Relaxed structures from a DFT study of C on Si's site near the interface of SiO2 on 4H-SiC(1-100)

They can include metastable forms and reference structures, such as a clean host or a free molecule. Learned potentials proposed many of the starting structures, and made any amorphous part.

A periodic cell (C81H4O69Si111, charge -1, net moment 1 μB), relaxed in HSE06:
265
Lattice="12.3112 0 0 0 10.0772 0 -0.1149 0.7693 25.09" pbc="T T T"
Si 7.616 5.158 0.208
Si 4.518 5.27 0.196
C 7.755 7.063 0.216
C 4.596 7.184 0.17
H 2.989 10.012 0.171
Si 1.466 5.283 0.342
C 1.472 7.172 0.263
Si 10.736 5.137 0.384
C 10.729 7.029 0.391
Si 3.018 2.772 1.141
C 6.066 4.565 1.065
Si 6.156 7.761 1.077
Si 12.281 2.638 1.191
Si 6.087 2.678 1.161
C 9.141 4.532 1.152
C 12.288 4.526 1.2
C 3.024 4.666 1.2
Si 9.201 7.749 1.226
Si 3.042 7.752 1.151
Si 12.262 7.751 1.216
C 3.016 9.62 1.196
C 6.155 9.643 1.179
C 9.175 9.645 1.215
C 12.206 9.629 1.236
Si 9.172 2.687 1.258
Si 4.567 0.185 2.027
C 1.518 2.077 2.046
C 4.539 2.085 2.012
Si 1.482 0.183 2.065
Si 7.646 0.178 2.128
C 7.622 2.075 2.089
C 10.729 2.075 2.101
Si 10.693 0.18 2.15
Si 6.104 5.205 2.893
Si 9.168 5.206 2.94
C 3.038 7.123 2.928
C 6.14 7.103 2.866
Si 3.04 5.237 2.967
Si 12.272 5.196 2.974
C 9.195 7.1 2.969
C 12.265 7.096 2.969
Si 1.509 2.696 3.832
Si 4.571 2.684 3.813
C 4.582 4.573 3.81
C 7.636 4.583 3.816
C 10.717 4.591 3.838
Si 1.5 7.739 3.839
Si 4.589 7.736 3.798
Si 7.65 7.729 3.838
C 1.475 9.626 3.834
C 4.563 9.623 3.78
Si 7.637 2.693 3.853
Si 10.729 2.7 3.862
C 1.505 4.586 3.853
Si 10.724 7.735 3.868
C 7.647 9.611 3.87
C 10.69 9.623 3.917
Si 3.036 0.163 4.705
Si 12.26 0.18 4.745
C 6.107 2.045 4.692
C 3.038 2.064 4.703
C 9.189 2.083 4.737
C 12.275 2.079 4.722
Si 6.087 10.219 4.741
Si 9.136 0.192 4.815
Si 1.507 5.221 5.625
Si 4.6 5.183 5.594
Si 7.653 5.213 5.604
Si 10.721 5.235 5.618
C 1.497 7.112 5.615
C 4.584 7.068 5.569
C 7.654 7.108 5.605
C 10.713 7.141 5.64
C 6.009 9.58 6.412
Si 6.169 2.574 6.485
Si -0.024 2.712 6.492
Si 3.054 2.686 6.474
Si 9.228 2.681 6.519
C 6.145 4.515 6.479
C 3.052 4.576 6.498
C 9.199 4.577 6.496
C 12.266 4.604 6.502
Si 3.058 7.731 6.474
Si 12.27 7.747 6.51
Si 6.108 7.783 6.459
Si 9.158 7.797 6.522
C 3.007 9.617 6.478
C 12.262 9.63 6.511
C 9.109 9.732 6.651
C 4.59 2.047 7.324
Si 4.598 10.22 7.31
C 7.769 1.876 7.411
C 1.503 2.076 7.357
C 10.782 2.099 7.41
Si 1.497 10.256 7.371
Si 10.747 10.285 7.421
C 8.081 0.343 7.602
Si 6.138 5.217 8.217
C 6.154 7.111 8.224
Si 3.065 5.221 8.274
Si 9.218 5.235 8.259
Si 12.271 5.234 8.282
C -0.028 7.123 8.292
C 3.068 7.114 8.264
C 9.225 7.126 8.269
C 7.766 9.739 8.97
Si 1.502 2.699 9.118
Si 4.608 2.702 9.054
Si 7.704 2.69 9.116
C 1.499 4.59 9.145
C 7.673 4.583 9.078
Si 1.528 7.748 9.145
Si 4.639 7.736 9.117
Si 7.686 7.809 9.08
C 4.609 9.613 9.095
Si 10.774 2.728 9.188
C 4.619 4.593 9.154
C 10.741 4.619 9.214
Si 10.744 7.76 9.18
C 1.516 9.632 9.154
C 10.791 9.645 9.188
C 3.07 2.049 9.897
C 6.129 2.086 9.93
Si 6.176 10.286 9.88
C 9.231 2.1 10.036
Si 3.086 10.228 9.981
Si 9.251 10.301 10.021
C 0.006 2.105 10.109
Si 0.003 10.277 10.084
Si 7.667 5.257 10.808
Si 1.496 5.243 10.905
C 1.534 7.133 10.927
C 4.682 7.12 10.909
C 7.701 7.176 10.883
Si 4.663 5.229 10.954
Si 10.731 5.273 11.013
C 10.729 7.164 10.989
Si 3.055 2.706 11.585
Si 6.091 2.69 11.672
C 3.05 4.594 11.725
C 6.188 9.699 11.67
Si 9.233 2.71 11.79
C 6.226 4.567 11.825
C 9.13 4.59 11.775
Si 3.133 7.702 11.755
Si -0.012 7.772 11.801
Si 6.197 7.828 11.778
Si 9.188 7.844 11.842
C 3.101 9.575 11.772
C 9.249 9.716 11.817
Si 0.008 2.761 11.915
C -0.031 4.658 11.922
C 0.007 9.636 11.885
C 1.639 2.06 12.639
C 4.541 2.105 12.559
C 7.62 2.143 12.611
Si 4.639 10.292 12.579
Si 7.671 10.353 12.62
C 10.758 2.104 12.715
Si 1.601 10.232 12.67
Si 10.782 10.308 12.776
O 8.7 4.965 13.128
O 3.298 6.929 13.211
O -0.058 7.109 13.305
Si 3.004 5.339 13.423
O 6.395 7.534 13.415
Si 7.158 4.461 13.482
O 8.977 7.588 13.476
Si 0.101 5.515 13.602
H 10.701 2.487 13.742
O 2.148 2.529 13.921
O 7.319 2.852 13.85
H 4.719 9.831 13.981
Si 3.787 2.783 14.092
O 7.611 9.753 14.141
O 1.582 5.255 14.177
O 1.762 9.731 14.208
O 4.014 4.408 14.304
Si 7.661 8.128 14.29
O 10.832 9.848 14.357
O 6.625 5.135 14.818
O 11.416 5.104 14.81
O 4.214 2.094 15.466
Si 1.781 9.016 15.647
O 2.806 7.753 15.739
O 7.664 7.861 15.89
O 0.254 8.55 15.949
Si 11.199 9.431 15.878
Si 6.119 5.17 16.343
Si 11.364 4.694 16.369
O 11.043 3.11 16.455
O 5.09 6.42 16.458
O 9.971 8.695 16.599
O 2.306 10.108 16.739
O 11.524 0.632 16.794
Si 4 7.536 16.824
Si 4.218 2.845 16.896
O 5.5 3.8 16.94
O 2.972 3.852 17.106
O 0.475 4.932 17.146
O 10.158 5.456 17.107
O 4.644 9.03 17.084
O 7.454 5.268 17.197
Si 8.511 8.369 17.211
Si 11.71 2.044 17.47
O 0.946 2.428 17.725
Si 3.614 10.158 17.703
Si 1.551 3.926 17.847
O 4.211 1.575 17.908
Si 8.803 5.539 17.986
O 7.788 9.646 17.96
O 3.264 7.123 18.213
O 8.667 7.148 18.303
O 11.04 2.146 18.928
O 8.856 4.378 19.135
O 3.211 9.615 19.177
O 1.823 4.332 19.384
Si 3.338 8.037 19.55
Si 8.007 10.21 19.501
O 9.574 9.8 19.651
O 7.876 1.797 19.778
O 4.809 7.78 20.151
Si 8.539 3.267 20.307
O 11.694 8.19 20.366
Si 11.269 2.183 20.53
O 2.076 7.652 20.453
O 6.994 9.325 20.465
Si 10.661 9.393 20.771
Si 1.207 4.356 20.878
O 0.183 3.112 21.009
O 0.406 5.764 21.044
O 11.513 0.67 21.059
O 9.892 2.821 21.077
Si 0.616 7.372 21.075
Si 6.093 8.081 21.08
O 6.919 6.693 21.26
O 7.767 4.2 21.426
O 2.42 4.155 21.962
O 9.678 8.975 21.971
Si 7.787 5.658 22.176
O 9.227 6.434 22.355
O 5.46 8.361 22.53
O 0.629 7.905 22.583
Si 9.367 7.889 23.094
O 2.918 8.982 23.152
Si 2.725 4.509 23.517
Si 4.459 8.933 23.642
O 7.311 5.468 23.724
Si 1.39 8.79 23.681
O 0.735 10.293 23.726
O 4.075 5.417 23.772
O 4.961 10.493 23.76
O 7.638 0.892 23.891
O 10.472 0.859 23.928
O 1.44 5.419 23.928
O 7.993 8.227 23.929
H 10.672 5.497 24.06
O 10.639 8.104 24.074
Si 11.954 1.026 24.612
Si 6.164 1.109 24.587
Si 9.053 1.199 24.646
O 2.84 3.259 24.579
O 12.195 2.642 24.8
O 5.955 2.717 24.768
O 9.071 2.819 24.846

A periodic cell (C161H8O138Si223), relaxed in HSE06:
530
Lattice="12.3112 10.0772 0 -12.3112 10.0772 0 -0.1149 0.7693 25.09" pbc="T T T"
Si -4.682 5.167 0.199
Si 4.531 5.279 0.189
C -4.541 7.073 0.214
C 7.769 7.072 0.214
C -7.7 7.193 0.171
C 4.615 7.193 0.17
H -9.276 10.028 0.196
H 3.071 10.034 0.214
Si -4.683 15.244 0.201
Si 4.531 15.357 0.189
Si 1.485 5.294 0.336
C 1.5 7.185 0.261
Si 1.484 15.37 0.336
C 1.492 17.26 0.262
Si -1.557 5.146 0.372
C -1.562 7.038 0.384
Si -1.558 15.222 0.374
C -1.566 17.114 0.384
Si 3.03 2.786 1.137
C -3.155 4.541 1.144
Si -9.25 7.762 1.148
Si -6.14 7.77 1.07
Si 6.173 7.77 1.07
Si 3.034 12.862 1.137
C -3.156 14.618 1.146
C -6.232 14.654 1.066
C 6.079 14.654 1.064
Si -0.014 2.647 1.179
Si -3.122 2.697 1.244
C -0.006 4.535 1.193
C 3.04 4.679 1.202
Si -3.091 7.756 1.216
Si -0.023 7.76 1.202
Si 3.069 7.762 1.151
Si 9.218 7.756 1.216
C -9.267 9.63 1.219
C -0.066 9.639 1.218
C 3.062 9.629 1.235
C -6.139 9.654 1.182
C -3.112 9.652 1.204
C 6.175 9.654 1.183
C 9.195 9.652 1.205
Si -0.01 12.726 1.179
Si -6.21 12.768 1.156
Si -3.121 12.773 1.246
Si 6.102 12.769 1.155
C -0.006 14.613 1.195
C 3.041 14.755 1.201
Si -0.03 17.837 1.206
C -0.082 19.715 1.23
C 1.533 2.087 2.045
Si -7.715 10.28 2.04
C -7.757 12.18 2.018
C 1.537 12.164 2.045
C 4.558 12.178 2.019
C -1.566 2.08 2.089
Si -10.812 10.271 2.063
Si -4.641 10.265 2.108
Si -1.58 10.263 2.116
Si 1.511 10.272 2.063
Si 4.613 10.281 2.059
Si 7.67 10.268 2.108
Si 10.714 10.264 2.131
C -4.673 12.161 2.083
C -1.562 12.158 2.089
C 7.638 12.163 2.081
Si -6.197 5.216 2.885
Si -3.127 5.211 2.927
Si 6.115 5.218 2.886
C -6.158 7.115 2.866
C 3.067 7.141 2.939
C 6.156 7.116 2.866
Si -3.128 15.29 2.929
C 3.056 17.215 2.935
Si -0.024 5.2 2.964
Si 3.052 5.254 2.964
C -3.098 7.106 2.963
C -0.018 7.101 2.959
Si -0.026 15.28 2.965
Si 3.05 15.328 2.963
C -3.101 17.184 2.963
C -0.029 17.181 2.964
Si -1.569 2.702 3.845
Si 1.516 2.707 3.826
C -4.664 4.594 3.808
C -1.582 4.588 3.826
C 4.592 4.606 3.819
Si -7.704 7.747 3.796
Si -4.643 7.73 3.823
Si 1.522 7.748 3.837
Si 7.668 7.734 3.821
Si 4.619 7.758 3.801
C -10.817 9.636 3.839
C -7.716 9.637 3.818
C 1.514 9.636 3.839
Si -7.737 12.789 3.808
Si -4.656 12.782 3.839
Si -1.565 12.783 3.847
Si 1.519 12.784 3.826
Si 4.578 12.785 3.807
Si 7.655 12.787 3.836
C -4.664 14.67 3.811
C -1.582 14.674 3.831
C 4.592 14.674 3.815
Si 1.513 17.825 3.838
C 1.517 4.597 3.853
Si -1.558 7.727 3.85
C -4.639 9.619 3.861
C -1.567 9.617 3.869
C 4.627 9.644 3.851
C 7.673 9.62 3.854
C 10.713 9.625 3.899
C 1.515 14.674 3.853
Si -1.569 17.815 3.856
Si -0.041 0.186 4.736
C -0.028 2.082 4.716
Si -9.265 10.261 4.707
Si -6.185 10.261 4.716
Si -3.102 10.256 4.742
Si -0.021 10.261 4.731
Si 3.066 10.263 4.713
C -9.265 12.157 4.705
C -6.196 12.155 4.695
C -3.107 12.154 4.723
C -0.024 12.159 4.715
C 3.051 12.158 4.705
C 6.12 12.157 4.691
C 9.199 12.156 4.717
Si 6.171 10.272 4.754
Si 9.165 10.268 4.778
Si -4.65 5.21 5.593
Si -1.58 5.207 5.606
Si 1.51 5.228 5.623
Si 4.601 5.24 5.594
C -7.709 7.111 5.582
C -4.641 7.106 5.598
C -1.564 7.103 5.62
C 1.522 7.123 5.617
C 7.67 7.115 5.594
C 4.624 7.151 5.591
Si -4.65 15.303 5.592
Si -1.583 15.316 5.608
Si 1.506 15.305 5.623
Si 4.598 15.286 5.593
C -1.586 17.219 5.63
C 1.505 17.2 5.618
Si -0.036 2.705 6.486
C -3.119 4.557 6.49
C -0.041 4.594 6.5
C 3.059 4.601 6.496
Si -6.176 7.738 6.477
Si -3.102 7.736 6.495
Si -0.026 7.737 6.507
Si 3.072 7.747 6.488
Si 6.172 7.781 6.494
Si 9.173 7.78 6.51
C -9.276 9.627 6.482
C -6.181 9.626 6.484
C -3.093 9.626 6.508
C -0.016 9.627 6.501
C 3.089 9.634 6.486
Si 6.144 12.724 6.468
Si 9.194 12.726 6.501
Si -9.267 12.784 6.471
Si -6.186 12.779 6.46
Si -3.101 12.781 6.493
Si -0.035 12.786 6.484
Si 3.046 12.78 6.473
C 6.136 14.631 6.473
C -6.187 14.667 6.467
C -3.108 14.67 6.484
C -0.046 14.679 6.499
C 3.054 14.67 6.498
Si -0.041 17.825 6.51
Si 3.057 17.814 6.486
C -0.07 19.711 6.505
C 6.314 9.703 6.582
C 9.034 9.705 6.603
C -7.723 12.152 7.323
C -4.646 12.153 7.349
C 4.588 12.154 7.326
C -1.558 2.088 7.397
C 1.496 2.079 7.354
Si -10.823 10.262 7.375
Si -7.727 10.257 7.353
Si -4.638 10.259 7.37
Si -1.552 10.263 7.396
Si 1.527 10.262 7.375
Si 4.646 10.268 7.365
C 7.677 10.254 7.366
Si 10.697 10.275 7.407
C 7.668 11.942 7.35
C -1.559 12.163 7.394
C 1.498 12.157 7.354
C -6.166 7.104 8.242
C 6.144 7.114 8.239
Si -6.187 15.302 8.229
Si 6.125 15.286 8.228
Si -3.104 5.212 8.258
Si -0.049 5.225 8.281
Si 3.055 5.223 8.281
C -3.1 7.109 8.267
C -0.036 7.116 8.289
C 3.063 7.117 8.269
Si -3.103 15.307 8.258
Si -0.051 15.304 8.281
Si 3.053 15.299 8.281
C -3.1 17.197 8.263
C -0.039 17.195 8.288
C 3.06 17.192 8.271
C 7.677 9.706 8.922
Si 1.487 2.697 9.121
C -4.654 4.556 9.071
C 1.49 4.587 9.145
Si -7.688 7.726 9.138
Si -4.636 7.741 9.145
Si 4.623 7.732 9.134
Si 7.675 7.785 9.097
C -7.715 9.611 9.116
C -4.629 9.628 9.138
C 4.594 9.613 9.112
Si 7.665 12.729 9.091
Si -7.718 12.781 9.072
Si -4.647 12.784 9.113
Si 1.486 12.774 9.121
Si 4.591 12.785 9.07
C -4.654 14.671 9.085
C 1.487 14.664 9.145
Si -1.557 2.716 9.178
C -1.582 4.604 9.207
C 4.609 4.593 9.16
Si -1.581 7.743 9.181
Si 1.515 7.742 9.15
C -10.813 9.628 9.151
C -1.552 9.634 9.172
C 1.504 9.628 9.15
C 10.759 9.635 9.168
Si -1.559 12.79 9.18
C -1.586 14.682 9.207
C 4.607 14.671 9.161
Si -1.581 17.825 9.177
Si 1.512 17.819 9.15
Si 6.144 10.274 9.915
C -9.258 12.121 9.901
C -6.201 12.145 9.945
C 3.053 12.123 9.899
C 6.104 12.148 9.938
Si -9.252 10.225 9.999
Si 3.063 10.227 9.996
Si -6.182 10.262 9.982
Si -3.093 10.272 10.038
Si 9.203 10.283 9.974
C -3.116 12.156 10.01
C 9.201 12.158 10.004
C -0.014 2.097 10.099
Si -0.02 10.269 10.079
C -0.014 12.173 10.1
Si -0.025 20.347 10.075
Si -4.663 5.214 10.82
Si -4.662 15.327 10.819
Si 1.481 5.234 10.91
C -7.646 7.111 10.923
C -4.631 7.121 10.923
C 1.519 7.125 10.926
C 4.666 7.114 10.916
C 7.682 7.163 10.89
Si 1.48 15.311 10.911
C 1.517 17.202 10.926
Si 4.648 5.222 10.967
Si -1.595 5.255 11.01
C -1.601 7.149 10.987
Si -1.596 15.336 11.011
Si 4.648 15.296 10.969
C -1.601 17.229 10.981
Si -9.276 12.776 11.595
Si 3.036 12.775 11.594
C 3.034 4.587 11.729
C -6.171 9.677 11.746
C 6.161 9.685 11.688
Si -6.242 12.758 11.693
Si 6.068 12.752 11.687
C 3.033 14.663 11.729
C -3.191 4.561 11.766
Si 3.113 7.696 11.761
Si -6.134 7.801 11.819
Si -0.03 7.761 11.801
Si 6.18 7.816 11.793
C -9.237 9.568 11.781
C 3.08 9.568 11.775
C -3.09 9.694 11.826
C 9.207 9.701 11.775
Si -3.104 12.769 11.777
Si 9.209 12.761 11.771
C -6.1 14.634 11.833
C 6.207 14.622 11.834
C -3.197 14.652 11.769
Si -0.032 17.837 11.799
Si 3.11 17.771 11.765
Si -3.141 17.908 11.838
Si -0.014 2.751 11.912
C -0.048 4.647 11.92
Si -3.139 7.815 11.862
C -0.015 9.625 11.877
Si -0.013 12.828 11.914
C -0.048 14.725 11.919
C -0.02 19.701 11.87
C 1.614 2.051 12.638
Si -7.718 10.281 12.633
Si 4.612 10.281 12.598
Si 7.65 10.338 12.621
C 1.617 12.127 12.639
C -7.795 12.172 12.572
C -4.708 12.204 12.618
C 4.518 12.168 12.566
C 7.604 12.201 12.606
C -1.58 2.085 12.694
Si -10.742 10.222 12.676
Si 1.578 10.221 12.677
Si -4.662 10.336 12.653
C -1.578 12.166 12.699
Si -1.549 10.293 12.78
Si 10.752 10.291 12.755
O -3.618 4.94 13.117
O -3.62 15.027 13.122
O 3.283 6.923 13.213
O 3.281 16.997 13.216
O -0.078 7.1 13.3
O -0.079 17.176 13.298
Si 2.986 5.335 13.431
O -5.925 7.509 13.448
O 6.386 7.52 13.422
Si 2.986 15.408 13.432
O -3.343 7.569 13.493
Si -5.161 14.529 13.494
Si 7.154 14.519 13.494
O -3.345 17.658 13.468
Si 0.078 5.506 13.606
Si 0.079 15.583 13.606
H -1.652 2.467 13.72
H -1.647 12.555 13.724
O 7.316 12.907 13.848
O 2.122 2.526 13.918
O 2.127 12.601 13.918
O -4.999 12.919 13.854
H -7.678 9.833 14.039
H 4.692 9.813 13.996
O 7.607 9.74 14.137
Si -8.55 12.858 14.105
Si 3.766 12.851 14.102
O 1.562 5.25 14.174
O -10.578 9.719 14.207
O -4.702 9.733 14.168
O 1.748 9.714 14.206
O 1.562 15.323 14.174
O 3.995 4.404 14.306
Si -4.655 8.107 14.32
Si 7.655 8.117 14.297
O 10.798 9.824 14.329
O 3.999 14.476 14.302
O -1.488 9.838 14.355
O -5.681 5.115 14.829
O -0.918 5.095 14.806
O -5.697 15.205 14.822
O -0.916 15.172 14.809
O -8.12 12.167 15.472
O 4.199 12.162 15.47
O 2.798 7.743 15.742
Si 1.772 9.005 15.654
O 2.784 17.82 15.742
Si 1.759 19.084 15.653
O -4.653 7.841 15.914
O 7.654 7.851 15.893
O 0.244 8.541 15.947
Si -1.12 9.425 15.883
O 0.229 18.619 15.936
Si -1.133 19.504 15.86
Si -0.966 4.695 16.372
O -7.237 6.412 16.439
Si -0.957 14.767 16.373
Si -6.199 15.24 16.353
Si 6.11 15.242 16.353
O -1.293 3.114 16.462
O 5.085 6.413 16.459
O -1.278 13.183 16.458
O -2.35 8.692 16.6
O -2.357 18.775 16.591
O -10.025 10.1 16.738
O 2.299 10.101 16.738
Si -8.324 7.529 16.82
Si 3.995 7.529 16.829
O -0.79 10.707 16.787
O 11.512 10.719 16.751
Si -8.107 12.919 16.905
Si 4.21 12.916 16.903
O -6.819 13.867 16.939
O 5.495 13.867 16.938
O 2.963 3.856 17.104
O 0.461 4.935 17.138
O -2.171 5.466 17.102
O -7.684 9.026 17.071
O 4.636 9.025 17.082
O 2.967 13.927 17.103
O 0.471 15.007 17.137
O -2.158 15.535 17.111
O -4.875 5.277 17.216
Si -3.802 8.365 17.23
Si 8.501 8.367 17.215
O -4.858 15.334 17.197
Si -0.612 2.04 17.458
Si -0.605 12.118 17.47
O 0.936 2.43 17.704
Si -8.713 10.151 17.7
Si 3.606 10.151 17.705
O 0.942 12.504 17.719
Si 1.538 3.928 17.839
Si 1.546 14.002 17.843
O -8.119 11.646 17.91
O 4.203 11.645 17.911
Si -3.517 5.541 17.995
O -4.527 9.647 17.965
O 7.781 9.646 17.959
Si -3.512 15.614 17.991
O 3.266 7.114 18.219
O 3.269 17.188 18.215
O -3.645 7.148 18.323
O -3.654 17.223 18.304
O -1.267 2.123 18.923
O -1.271 12.218 18.93
O -3.453 4.373 19.136
O -3.456 14.456 19.142
O -9.108 9.604 19.174
O 3.205 9.607 19.178
O 1.81 4.332 19.378
O 1.817 14.411 19.38
Si -4.301 10.213 19.504
Si 8.01 10.21 19.499
Si -8.972 8.029 19.55
Si 3.338 8.031 19.555
O -2.733 9.797 19.647
O 9.577 9.792 19.644
O -4.43 11.874 19.785
O 7.88 11.871 19.78
O -7.5 7.781 20.156
O 4.809 7.78 20.162
Si -3.767 13.342 20.311
Si 8.544 13.339 20.307
O -0.616 8.184 20.375
O -0.615 18.258 20.37
Si -1.036 2.174 20.525
O 2.079 7.643 20.461
O -5.311 9.326 20.47
O 7 9.324 20.465
Si -1.036 12.258 20.53
O 2.082 17.718 20.459
Si -1.646 9.393 20.767
Si -1.647 19.466 20.764
Si 1.205 4.351 20.875
Si 1.209 14.429 20.877
O 0.188 3.102 21.008
O 0.191 13.183 21.013
O -2.412 2.815 21.074
O 0.406 5.757 21.055
Si 0.618 7.365 21.079
Si -6.21 8.081 21.075
Si 6.103 8.08 21.076
O -0.793 10.745 21.061
O 11.518 10.739 21.06
O -2.413 12.898 21.081
O 0.408 15.835 21.057
Si 0.62 17.443 21.076
O -5.384 6.692 21.259
O 6.928 6.692 21.258
O -4.536 14.273 21.436
O 7.779 14.274 21.432
O 2.424 4.154 21.959
O -2.632 8.984 21.971
O 9.68 8.979 21.968
O 2.429 14.231 21.959
Si -4.516 5.657 22.171
Si -4.518 15.734 22.173
O -3.078 6.436 22.363
O -3.078 16.51 22.365
O -6.832 8.361 22.534
O 5.488 8.364 22.536
O 0.64 7.901 22.59
O 0.639 17.982 22.586
Si -2.937 7.895 23.088
O 2.94 8.98 23.145
Si -2.936 17.97 23.089
O -9.376 8.985 23.151
Si 2.737 4.514 23.507
Si 2.739 14.591 23.508
Si -7.836 8.938 23.634
Si 4.478 8.937 23.634
O -4.996 5.473 23.723
Si 1.412 8.795 23.669
O -11.553 10.301 23.723
O 0.767 10.303 23.712
O -4.998 15.551 23.725
Si 1.406 18.872 23.671
O 4.087 5.422 23.771
O -7.339 10.498 23.765
O 4.969 10.499 23.767
O 4.088 15.501 23.771
O 1.456 5.425 23.928
O -4.307 8.24 23.932
O 8.005 8.24 23.933
O -1.814 10.947 23.924
O 10.491 10.943 23.924
O -4.659 10.978 23.891
O 7.648 10.976 23.892
O 1.457 15.501 23.929
H -1.619 5.502 24.051
O -1.663 8.113 24.07
H -1.621 15.576 24.053
O -1.662 18.19 24.07
Si -0.336 1.035 24.6
O 2.856 3.269 24.582
Si -0.325 11.115 24.592
Si -6.134 11.196 24.581
Si 6.174 11.197 24.582
Si -3.237 11.285 24.631
Si 9.07 11.284 24.632
O 2.86 13.345 24.582
O -0.095 2.65 24.794
O -0.089 12.731 24.792
O -6.348 12.803 24.769
O 5.962 12.803 24.768
O -3.226 12.904 24.837
O 9.083 12.903 24.836
